Relaxed surfaces of Mo2Tc (P-3m1)

Miller indices refer to the conventional cell with roughly a = 4.4 Å, c = 5.4 Å. A slab's termination, or an adsorbate's site, needn't be the most stable one. Unless it was free, the lattice is the bulk crystal's, which may come from another functional.

A (10-10) slab (16 Mo and 8 Tc atoms), relaxed in r2SCAN+rVV10 with the first 8 atoms held:
24
Lattice="4.4025 0 0 0 5.3951 0 0 0 28.5598" pbc="T T F"
Tc 0 1.818 12.374
Mo 0 4.503 12.374
Mo 2.201 0.893 13.644
Tc 2.201 3.577 13.644
Mo 0 0 14.915
Mo 0 2.698 14.915
Tc 2.201 1.818 16.186
Mo 2.201 4.503 16.186
Mo 0 0.08 7.428
Mo 0 2.755 7.46
Mo 2.201 4.543 8.49
Tc 2.201 1.89 8.552
Mo 0 0.806 9.768
Tc 0 3.534 9.839
Mo 2.201 2.651 11.058
Mo 2.201 5.366 11.084
Mo 0 0.931 17.492
Tc 0 3.611 17.51
Mo 2.201 0.045 18.734
Mo 2.201 2.753 18.754
Tc 0 1.7 20.032
Mo 0 4.489 20.103
Tc 2.201 3.577 21.035
Mo 2.201 0.873 21.137

A (10-10) slab (16 Mo and 8 Tc atoms), relaxed in r2SCAN+rVV10:
24
Lattice="4.4025 0 0 0 5.3951 0 0 0 28.5598" pbc="T T F"
Mo 0 0.946 7.444
Tc 0 3.649 7.527
Mo 2.201 2.712 8.452
Mo 2.201 0.048 8.56
Tc 0 1.779 9.843
Mo 0 4.461 9.825
Mo 2.201 0.915 11.076
Tc 2.201 3.553 11.05
Mo 0 2.715 12.428
Mo 0 5.394 12.388
Tc 2.201 1.841 13.625
Mo 2.201 4.538 13.638
Mo 0 0.857 14.922
Tc 0 3.554 14.935
Mo 2.201 2.68 16.132
Mo 2.201 0.001 16.172
Tc 0 1.842 17.509
Mo 0 4.48 17.484
Mo 2.201 0.934 18.735
Tc 2.201 3.616 18.716
Mo 0 5.347 19.999
Mo 0 2.683 20.108
Tc 2.201 1.746 21.033
Mo 2.201 4.449 21.115

A (10-12) slab (20 Mo and 10 Tc atoms), relaxed in r2SCAN+rVV10:
30
Lattice="4.4025 0 0 0 9.3409 0 0 0 23.4198" pbc="T T F"
Mo 2.201 1.532 7.324
Mo 2.201 4.674 7.327
Mo 2.201 7.785 7.287
Mo 0 3.114 7.408
Tc 0 6.262 7.48
Tc 0 9.31 7.455
Mo 2.201 0.002 9.506
Mo 0 1.565 9.468
Tc 2.201 3.127 9.49
Mo 0 4.657 9.468
Tc 2.201 6.231 9.479
Mo 0 7.783 9.5
Tc 0 0.019 11.731
Mo 2.201 1.562 11.71
Tc 0 3.104 11.689
Mo 2.201 4.68 11.706
Mo 0 6.232 11.71
Mo 2.201 7.785 11.714
Mo 2.201 3.122 13.914
Mo 0 4.681 13.919
Tc 2.201 6.233 13.941
Tc 2.201 9.337 13.93
Mo 0 1.558 13.951
Mo 0 7.807 13.952
Tc 0 6.202 15.94
Mo 0 0.009 16.011
Tc 0 3.155 15.965
Mo 2.201 1.592 16.096
Mo 2.201 4.679 16.133
Mo 2.201 7.79 16.093

A (0001) slab (12 Mo and 6 Tc atoms), relaxed in r2SCAN+rVV10 with the first 8 atoms held:
18
Lattice="4.4025 0 0 -2.2012 3.8127 0 0 0 29.8853" pbc="T T F"
Tc 0 2.542 11.805
Mo 0 0 12.685
Tc 2.201 1.271 13.565
Mo 0 2.542 14.49
Mo 0 0 15.383
Mo 2.201 1.271 16.275
Tc 0 2.542 17.2
Mo 0 0 18.08
Mo 0 0 7.542
Tc 2.201 1.271 8.268
Mo 0 2.542 8.904
Mo 0 0 10.013
Mo 2.201 1.271 10.838
Tc 2.201 1.271 19.003
Mo 0 2.542 19.903
Mo 0 0 20.813
Mo 2.201 1.271 21.666
Tc 0 2.542 22.31

A (11-20) slab (20 Mo and 10 Tc atoms), relaxed in r2SCAN+rVV10:
30
Lattice="5.3951 0 0 0 7.6253 0 0 0 23.385" pbc="T T F"
Mo 2.698 0 7.291
Mo 0.897 2.557 7.301
Mo 4.498 5.068 7.301
Mo 0 0 7.398
Tc 3.598 2.55 7.448
Tc 1.797 5.075 7.448
Tc 1.818 1.266 9.474
Mo 4.505 1.26 9.453
Mo 0 3.813 9.487
Mo 2.698 3.813 9.47
Mo 0.89 6.366 9.453
Tc 3.577 6.359 9.474
Mo 0 0 11.692
Mo 2.698 0 11.692
Mo 0.899 2.541 11.692
Tc 3.587 2.537 11.692
Tc 1.808 5.089 11.692
Mo 4.496 5.085 11.692
Tc 1.818 1.266 13.911
Mo 4.505 1.26 13.932
Mo 0 3.813 13.898
Mo 2.698 3.813 13.915
Mo 0.89 6.366 13.932
Tc 3.577 6.359 13.911
Tc 3.598 2.55 15.936
Tc 1.797 5.075 15.936
Mo 0 0 15.987
Mo 2.698 0 16.094
Mo 0.897 2.557 16.084
Mo 4.498 5.068 16.084

A (10-11) slab (40 Mo and 20 Tc atoms), relaxed in r2SCAN+rVV10:
60
Lattice="4.4025 0 0 0 13.2126 0 0 0 30.1482" pbc="T T F"
Mo 0 13.08 7.495
Mo 0 4.983 8.025
Mo 2.201 11.729 8.004
Tc 2.201 3.653 8.521
Tc 0 10.139 8.497
Mo 0 2.117 8.819
Mo 2.201 8.806 8.827
Tc 2.201 0.799 9.31
Tc 0 7.31 9.417
Mo 2.201 5.952 9.679
Mo 0 12.471 9.846
Mo 0 4.411 10.423
Mo 2.201 11.019 10.434
Mo 2.201 2.982 10.914
Mo 0 9.552 10.911
Tc 0 1.473 11.397
Tc 2.201 8.076 11.427
Mo 2.201 0.04 11.932
Mo 0 6.613 11.907
Tc 2.201 5.185 12.439
Tc 0 11.739 12.523
Mo 2.201 10.271 13.005
Mo 0 3.659 13.056
Mo 2.201 2.198 13.524
Mo 0 8.791 13.54
Mo 0 0.728 14.037
Mo 2.201 7.329 14.056
Tc 0 5.863 14.538
Tc 2.201 12.466 14.569
Mo 2.201 4.409 15.074
Mo 0 11.015 15.074
Tc 0 2.954 15.611
Tc 2.201 9.563 15.579
Mo 2.201 1.488 16.093
Mo 0 8.089 16.111
Mo 0 0.026 16.608
Mo 2.201 6.619 16.624
Mo 0 5.158 17.092
Mo 2.201 11.759 17.144
Tc 0 10.291 17.625
Tc 2.201 3.632 17.709
Mo 0 2.204 18.242
Mo 2.201 8.777 18.216
Tc 2.201 0.742 18.721
Tc 0 7.344 18.751
Mo 2.201 5.836 19.234
Mo 0 12.478 19.237
Mo 0 4.406 19.725
Mo 2.201 11.011 19.715
Mo 0 9.559 20.302
Mo 2.201 2.865 20.469
Tc 0 1.508 20.731
Tc 2.201 8.018 20.838
Mo 2.201 0.011 21.321
Mo 0 6.7 21.329
Tc 2.201 5.164 21.627
Tc 0 11.89 21.651
Mo 0 3.834 22.124
Mo 2.201 10.3 22.144
Mo 0 8.95 22.653

A (01-14) slab (36 Mo and 18 Tc atoms), relaxed in r2SCAN+rVV10:
54
Lattice="4.4025 0 0 0 16.1768 0 0 0 24.7887" pbc="T T F"
Mo 2.201 12.504 7.441
Mo 2.201 4.478 7.468
Mo 2.201 9.862 7.466
Mo 2.201 15.164 7.464
Tc 2.201 1.75 7.558
Tc 2.201 7.186 7.556
Mo 0 2.686 8.508
Tc 0 5.305 8.543
Mo 0 8.026 8.502
Mo 0 13.439 8.522
Tc 0 10.665 8.559
Mo 0 16.107 8.574
Mo 2.201 0.922 9.838
Mo 2.201 11.734 9.799
Tc 2.201 14.399 9.842
Mo 2.201 3.619 9.865
Mo 2.201 6.317 9.851
Tc 2.201 9.013 9.852
Tc 0 1.803 11.086
Mo 0 4.524 11.099
Mo 0 7.222 11.114
Mo 0 9.926 11.096
Tc 0 12.607 11.076
Mo 0 15.281 11.104
Tc 2.201 0.003 12.361
Mo 2.201 2.695 12.394
Tc 2.201 5.386 12.428
Mo 2.201 8.106 12.394
Mo 2.201 10.783 12.394
Mo 2.201 13.46 12.394
Mo 0 0.865 13.69
Tc 0 3.587 13.703
Mo 0 6.285 13.685
Tc 0 8.96 13.713
Mo 0 11.64 13.693
Mo 0 14.344 13.674
Mo 2.201 1.771 14.923
Tc 2.201 7.167 14.946
Tc 2.201 12.554 14.936
Mo 2.201 15.25 14.938
Mo 2.201 4.467 14.951
Mo 2.201 9.833 14.989
Tc 0 0.085 16.245
Mo 0 5.459 16.215
Tc 0 10.901 16.229
Mo 0 2.703 16.281
Mo 0 8.127 16.267
Mo 0 13.541 16.287
Tc 2.201 3.64 17.231
Tc 2.201 14.38 17.232
Mo 2.201 0.911 17.32
Mo 2.201 6.402 17.325
Mo 2.201 9.063 17.348
Mo 2.201 11.704 17.323

A (21-32) slab (36 Mo and 18 Tc atoms), relaxed in r2SCAN+rVV10:
54
Lattice="6.9634 0 0 -1.3966 10.2315 0 0 0 24.7665" pbc="T T F"
Mo 0.76 3.441 7.446
Mo 0.024 8.57 7.446
Mo 3.522 0.018 7.476
Tc 5.617 1.729 7.527
Tc 2.824 5.152 7.545
Mo 4.912 6.89 7.458
Tc 1.455 1.217 8.547
Mo 3.519 2.845 8.472
Mo 5.63 4.591 8.549
Mo 0.719 6.292 8.509
Mo 4.898 9.694 8.512
Tc 2.847 8.003 8.559
Mo 6.243 2.266 9.825
Tc 1.389 3.954 9.838
Mo 3.461 5.654 9.833
Tc 5.534 7.382 9.84
Mo 0.646 9.076 9.796
Mo 4.152 0.557 9.856
Mo 2.052 1.68 11.091
Tc 4.139 3.403 11.079
Mo 6.262 5.105 11.08
Mo 1.371 6.809 11.091
Mo 3.444 8.516 11.088
Tc 5.547 10.207 11.084
Mo 4.866 1.145 12.377
Mo -0.005 2.844 12.383
Mo 2.088 4.544 12.389
Tc 4.186 6.252 12.371
Mo -0.703 7.96 12.383
Tc 1.371 9.667 12.396
Mo 0.692 0.583 13.687
Tc 2.815 2.286 13.688
Mo 4.902 4.009 13.676
Tc 0.01 5.713 13.683
Mo 2.113 7.404 13.678
Mo 4.186 9.111 13.676
Mo 3.492 0.035 14.934
Tc 5.565 1.735 14.928
Mo 0.71 3.422 14.941
Mo 2.802 5.131 14.911
Tc 0.023 8.538 14.927
Mo 4.911 6.843 14.971
Mo 1.323 1.097 16.218
Tc 5.498 4.471 16.219
Tc 2.71 7.917 16.208
Mo 3.434 2.843 16.295
Mo 0.659 6.226 16.255
Mo 4.838 9.628 16.258
Tc 4.13 0.536 17.221
Tc 1.336 3.959 17.24
Mo 6.193 2.247 17.32
Mo 3.432 5.671 17.291
Mo 5.533 7.35 17.32
Mo 0.645 9.03 17.308

A (01-11) slab (20 Mo and 10 Tc atoms), relaxed in r2SCAN+rVV10 with the first 12 atoms held:
30
Lattice="4.4025 0 0 -2.2012 6.6063 0 0 0 28.6063" pbc="T T F"
Mo 0 2.205 11.968
Mo 2.201 4.396 11.975
Mo 0 6.604 11.972
Tc 0 0.012 13.517
Tc 2.201 2.183 13.539
Mo 0 4.401 13.528
Mo 0 2.198 15.085
Mo 2.201 4.405 15.081
Mo 0 6.597 15.089
Tc 2.201 2.213 16.631
Mo 2.201 6.601 16.642
Tc 0 4.383 16.653
Mo 0 0 7.468
Tc 2.201 2.234 7.523
Tc 0 4.378 7.537
Mo 2.201 0 8.785
Mo 0 2.181 8.8
Mo 2.201 4.423 8.795
Mo 2.201 2.202 10.475
Tc 0 4.411 10.467
Tc 2.201 6.597 10.471
Mo 2.201 4.398 18.13
Mo 0 2.205 18.181
Mo 0 6.601 18.181
Mo 2.201 2.229 19.754
Tc 2.201 6.524 19.804
Tc 0 4.397 19.858
Mo 2.201 4.429 21.141
Mo 2.201 0.191 21.182
Mo 0 1.977 21.182

A (01-12) slab (20 Mo and 10 Tc atoms), relaxed in r2SCAN+rVV10 with the first 10 atoms held:
30
Lattice="4.4025 0 0 0 9.3409 0 0 0 24.8511" pbc="T T F"
Mo 2.201 1.554 10.955
Mo 0 6.225 10.955
Tc 2.201 4.138 11.705
Mo 0 8.815 11.694
Tc 0 2.084 12.407
Mo 2.201 6.747 12.417
Mo 0 4.667 13.157
Mo 2.201 9.337 13.157
Mo 2.201 2.587 13.896
Tc 0 7.25 13.907
Mo 0 2.321 7.474
Tc 2.201 7.41 7.566
Mo 2.201 0.556 8.056
Tc 0 5.055 8.226
Mo 0 7.815 8.647
Mo 2.201 3.049 8.743
Mo 2.201 5.714 9.382
Tc 0 1.004 9.496
Mo 0 3.645 10.22
Tc 2.201 8.307 10.265
Mo 0 0.526 14.594
Tc 2.201 5.203 14.59
Mo 0 3.134 15.378
Mo 2.201 7.776 15.453
Tc 2.201 1.057 16.143
Mo 0 5.698 16.171
Tc 0 8.416 16.639
Mo 2.201 3.691 16.729
Mo 0 1.546 17.345
Mo 2.201 6.169 17.373

A (10-13) slab (56 Mo and 28 Tc atoms), relaxed in r2SCAN+rVV10:
84
Lattice="4.4025 0 0 0 25.293 0 0 0 25.9655" pbc="T T F"
Mo 0 1.275 7.506
Tc 2.201 2.672 7.817
Tc 0 15.495 7.753
Mo 0 4.31 7.891
Mo 2.201 16.898 7.945
Mo 2.201 5.723 8.243
Mo 0 18.506 8.2
Mo 0 7.327 8.389
Mo 2.201 19.932 8.389
Tc 2.201 8.778 8.808
Tc 0 21.524 8.834
Mo 0 10.365 8.899
Mo 2.201 23.005 8.94
Tc 0 24.563 9.215
Tc 2.201 11.823 9.288
Mo 2.201 0.667 9.376
Mo 0 13.38 9.357
Mo 2.201 14.911 9.679
Mo 0 2.318 9.773
Mo 0 16.474 9.938
Mo 2.201 3.834 10.018
Tc 0 5.381 10.287
Tc 2.201 18.047 10.25
Mo 2.201 6.902 10.539
Mo 0 19.555 10.51
Tc 0 8.423 10.785
Tc 2.201 21.084 10.811
Mo 2.201 9.963 11.049
Mo 0 22.611 11.086
Mo 0 11.473 11.337
Mo 2.201 24.12 11.356
Mo 2.201 13.004 11.542
Mo 0 0.352 11.626
Tc 0 14.534 11.835
Tc 2.201 1.881 11.923
Mo 2.201 16.058 12.123
Mo 0 3.429 12.225
Tc 2.201 4.952 12.445
Tc 0 17.606 12.404
Mo 0 6.513 12.736
Mo 2.201 19.147 12.713
Mo 2.201 8.051 12.983
Mo 0 20.698 12.983
Mo 0 9.59 13.229
Mo 2.201 22.249 13.253
Tc 2.201 11.151 13.521
Tc 0 23.79 13.562
Mo 0 12.674 13.74
Mo 2.201 0.045 13.842
Tc 2.201 14.222 14.042
Tc 0 1.569 14.131
Mo 0 15.75 14.34
Mo 2.201 3.099 14.424
Mo 0 4.63 14.628
Mo 2.201 17.276 14.61
Mo 2.201 6.14 14.916
Mo 0 18.785 14.879
Tc 0 7.68 15.18
Tc 2.201 20.312 15.155
Mo 2.201 9.201 15.427
Mo 0 21.841 15.456
Tc 0 10.722 15.678
Tc 2.201 23.349 15.715
Mo 2.201 12.269 15.948
Mo 0 24.922 16.028
Mo 0 13.785 16.193
Mo 2.201 1.192 16.286
Mo 0 2.723 16.609
Mo 2.201 15.436 16.59
Tc 2.201 4.28 16.678
Tc 0 16.833 16.751
Mo 2.201 18.391 17.026
Mo 0 5.738 17.067
Tc 0 19.872 17.131
Tc 2.201 7.325 17.157
Mo 0 8.776 17.576
Mo 2.201 21.464 17.577
Mo 2.201 10.38 17.723
Mo 0 22.89 17.766
Mo 2.201 24.498 18.021
Mo 0 11.793 18.075
Tc 2.201 13.431 18.148
Tc 0 0.608 18.213
Mo 0 14.828 18.459

A (20-21) slab (48 Mo and 24 Tc atoms), relaxed in r2SCAN+rVV10:
72
Lattice="4.4025 0 0 0 22.8879 0 0 0 25.3645" pbc="T T F"
Mo 0 10.031 7.546
Mo 0 2.479 7.585
Mo 2.201 21.57 7.553
Tc 2.201 1.276 8.258
Mo 0 5.094 8.3
Tc 2.201 8.986 8.381
Tc 0 12.605 8.426
Mo 2.201 16.495 8.39
Tc 0 20.374 8.385
Mo 0 22.838 8.924
Mo 2.201 3.881 9.035
Mo 2.201 11.479 9.042
Mo 0 7.578 9.109
Mo 2.201 19.017 9.084
Mo 0 15.304 9.186
Tc 2.201 6.427 9.84
Tc 2.201 13.983 9.932
Tc 0 17.876 9.9
Tc 0 2.478 10.025
Mo 0 10.143 10.025
Mo 2.201 21.642 10.03
Mo 2.201 1.278 10.801
Mo 0 5.065 10.799
Mo 0 12.713 10.844
Mo 2.201 8.893 10.906
Mo 2.201 16.556 10.85
Mo 0 20.335 10.874
Mo 2.201 3.834 11.748
Tc 0 7.598 11.77
Tc 2.201 11.433 11.779
Mo 0 15.29 11.752
Tc 2.201 19.074 11.753
Tc 0 22.88 11.812
Mo 2.201 6.338 12.647
Mo 2.201 13.978 12.619
Mo 0 2.53 12.681
Mo 0 10.186 12.746
Mo 0 17.826 12.717
Mo 2.201 21.635 12.684
Tc 2.201 1.284 13.553
Tc 0 5.09 13.612
Mo 2.201 8.874 13.613
Tc 0 12.731 13.586
Tc 2.201 16.566 13.595
Mo 0 20.33 13.617
Mo 2.201 3.829 14.49
Mo 0 7.608 14.514
Mo 2.201 11.451 14.52
Mo 0 15.272 14.459
Mo 0 -0.001 14.564
Mo 2.201 19.099 14.566
Mo 0 2.522 15.335
Mo 2.201 14.021 15.339
Tc 2.201 21.687 15.34
Tc 0 10.181 15.433
Tc 2.201 6.288 15.465
Tc 0 17.737 15.525
Mo 2.201 8.86 16.178
Mo 0 5.148 16.281
Mo 0 12.686 16.322
Mo 2.201 16.586 16.256
Mo 0 20.283 16.329
Mo 2.201 1.326 16.441
Tc 2.201 11.559 16.939
Tc 2.201 3.79 16.98
Mo 0 7.669 16.975
Tc 0 15.178 16.983
Tc 0 0 17.106
Mo 2.201 19.07 17.064
Mo 0 2.594 17.812
Mo 2.201 14.133 17.819
Mo 2.201 21.686 17.78

A (11-21) slab (48 Mo and 24 Tc atoms), relaxed in r2SCAN+rVV10:
72
Lattice="6.9634 0 0 1.3868 12.7615 0 0 0 26.8087" pbc="T T F"
Mo 3.247 11.263 7.563
Tc 4.149 0.264 7.881
Tc 1.506 6.755 7.877
Mo 6.271 1.923 8.135
Mo 3.482 8.313 8.074
Mo 1.379 3.588 8.422
Mo 5.543 10.005 8.414
Mo 7.627 11.673 8.607
Mo 3.46 5.285 8.673
Tc 1.344 0.563 8.974
Tc 5.449 6.97 9.083
Mo 3.465 2.28 9.227
Mo 7.663 8.675 9.24
Tc 5.543 3.954 9.639
Tc 2.756 10.31 9.698
Mo 0.675 5.61 9.914
Mo 4.901 11.987 9.993
Mo 5.605 0.921 10.353
Mo 2.789 7.304 10.384
Mo 0.744 2.621 10.646
Mo 4.907 8.976 10.665
Tc 2.819 4.285 11.018
Tc 7.01 10.636 11.049
Mo 4.901 5.942 11.362
Mo 2.108 12.329 11.356
Tc 2.802 1.249 11.669
Tc 6.989 7.619 11.692
Mo 4.88 2.893 11.998
Mo 2.095 9.253 12.091
Mo 6.975 4.558 12.366
Mo 4.179 10.939 12.409
Mo 2.086 6.211 12.712
Mo 6.265 12.605 12.728
Tc 6.984 1.499 13.058
Tc 4.198 7.886 13.07
Mo 2.1 3.19 13.396
Mo 6.255 9.568 13.413
Tc 4.157 4.872 13.739
Tc 1.372 11.259 13.751
Mo 2.09 0.153 14.08
Mo 6.269 6.547 14.096
Mo 4.176 1.82 14.399
Mo 1.38 8.201 14.443
Mo 6.26 3.505 14.717
Mo 3.475 9.865 14.81
Tc 1.366 5.139 15.117
Tc 5.553 11.509 15.14
Mo 3.454 6.817 15.447
Mo 6.247 0.429 15.453
Tc 1.345 2.122 15.759
Tc 5.536 8.473 15.791
Mo 3.448 3.783 16.144
Mo 7.611 10.138 16.163
Mo 5.566 5.455 16.425
Mo 2.75 11.838 16.455
Mo 3.454 0.772 16.816
Mo 7.68 7.149 16.895
Tc 5.599 2.448 17.111
Tc 2.812 8.804 17.169
Mo 0.692 4.083 17.569
Mo 4.891 10.478 17.582
Tc 2.906 5.788 17.726
Tc 7.011 12.195 17.835
Mo 4.895 7.473 18.136
Mo 0.728 1.085 18.202
Mo 2.812 2.754 18.395
Mo 6.976 9.17 18.387
Mo 4.873 4.446 18.735
Mo 2.084 10.835 18.674
Tc 6.849 6.003 18.931
Tc 4.207 12.494 18.928
Mo 5.108 1.495 19.246

A (02-21) slab (48 Mo and 24 Tc atoms), relaxed in r2SCAN+rVV10:
72
Lattice="4.4025 0 0 0 22.8879 0 0 0 25.3645" pbc="T T F"
Mo 0 22.761 7.499
Mo 0 6.705 7.774
Mo 2.201 18.542 7.768
Tc 2.201 2.147 8.1
Tc 0 13.44 8.143
Mo 0 20.314 8.249
Mo 2.201 9.019 8.357
Tc 0 4.311 8.622
Tc 2.201 15.825 8.68
Mo 2.201 22.429 8.715
Mo 0 11.008 8.837
Mo 2.201 6.384 9.03
Mo 0 17.84 9.074
Mo 0 1.635 9.259
Mo 2.201 13.066 9.291
Tc 0 8.473 9.567
Tc 2.201 19.93 9.722
Mo 2.201 3.803 9.908
Mo 0 15.225 9.853
Tc 2.201 10.591 10.275
Tc 0 21.991 10.363
Mo 0 5.94 10.606
Mo 2.201 17.355 10.577
Mo 2.201 1.252 10.898
Mo 0 12.718 10.927
Mo 2.201 8.033 11.173
Mo 0 19.484 11.205
Tc 0 3.398 11.472
Tc 2.201 14.849 11.456
Mo 0 10.163 11.778
Mo 2.201 21.656 11.793
Tc 2.201 5.5 12.013
Tc 0 16.909 12.078
Mo 0 0.872 12.377
Mo 2.201 12.287 12.381
Mo 0 7.646 12.655
Mo 2.201 19.052 12.71
Mo 2.201 2.939 12.988
Mo 0 14.412 12.984
Tc 2.201 9.79 13.287
Tc 0 21.199 13.351
Mo 0 5.042 13.571
Mo 2.201 16.536 13.587
Tc 2.201 0.413 13.892
Tc 0 11.85 13.909
Mo 2.201 7.215 14.159
Mo 0 18.666 14.191
Mo 2.201 13.98 14.437
Mo 0 2.559 14.466
Mo 0 9.344 14.788
Mo 2.201 20.758 14.759
Tc 2.201 4.707 15.001
Tc 0 16.107 15.09
Mo 0 0.008 15.456
Mo 2.201 11.473 15.511
Tc 0 6.768 15.643
Tc 2.201 18.225 15.798
Mo 2.201 2.175 16.106
Mo 0 13.633 16.074
Mo 2.201 8.858 16.29
Mo 0 20.315 16.335
Mo 2.201 15.691 16.527
Mo 0 4.27 16.649
Tc 0 10.873 16.685
Tc 2.201 22.388 16.743
Mo 0 17.68 17.008
Mo 2.201 6.385 17.116
Tc 2.201 13.259 17.222
Tc 0 1.664 17.264
Mo 0 8.156 17.596
Mo 2.201 19.994 17.59
Mo 2.201 3.938 17.865

A (11-22) slab (28 Mo and 14 Tc atoms), relaxed in r2SCAN+rVV10 with the first 14 atoms held:
42
Lattice="6.9634 0 0 0 7.6253 0 0 0 25.962" pbc="T T F"
Mo 4.872 2.542 11.265
Tc 1.38 6.354 11.257
Mo 2.097 1.271 11.842
Tc 5.588 5.084 11.85
Mo 6.27 0 12.406
Mo 2.788 3.813 12.406
Tc 6.952 2.542 12.963
Mo 3.48 6.354 12.971
Mo 0.705 5.084 13.548
Tc 4.197 1.271 13.556
Mo 1.397 0 14.112
Mo 4.878 3.813 14.112
Mo 2.088 2.542 14.676
Tc 5.56 6.354 14.668
Mo 0.003 0.066 7.47
Mo 3.434 3.571 7.492
Mo 0.639 2.505 7.961
Tc 4.088 6.304 8.083
Mo 4.882 1.272 8.39
Tc 1.453 4.992 8.573
Mo 2.081 0.034 8.891
Mo 5.57 3.786 8.978
Mo 6.276 6.386 9.45
Tc 2.791 2.533 9.566
Mo 3.496 5.107 10.136
Tc 0.024 1.284 10.161
Mo 4.177 0.01 10.718
Mo 0.679 3.83 10.692
Tc 2.81 5.08 15.24
Mo 6.256 1.27 15.269
Mo 0.001 3.798 15.783
Mo 3.491 7.602 15.825
Tc 4.17 2.579 16.369
Mo 0.677 6.39 16.461
Tc 1.405 1.289 16.981
Mo 4.874 5.055 17.075
Mo 5.549 0.083 17.452
Mo 2.091 3.816 17.569
Tc 2.847 6.336 17.849
Mo 6.356 2.545 17.992
Mo 3.51 1.546 18.422
Tc 0.021 4.993 18.406
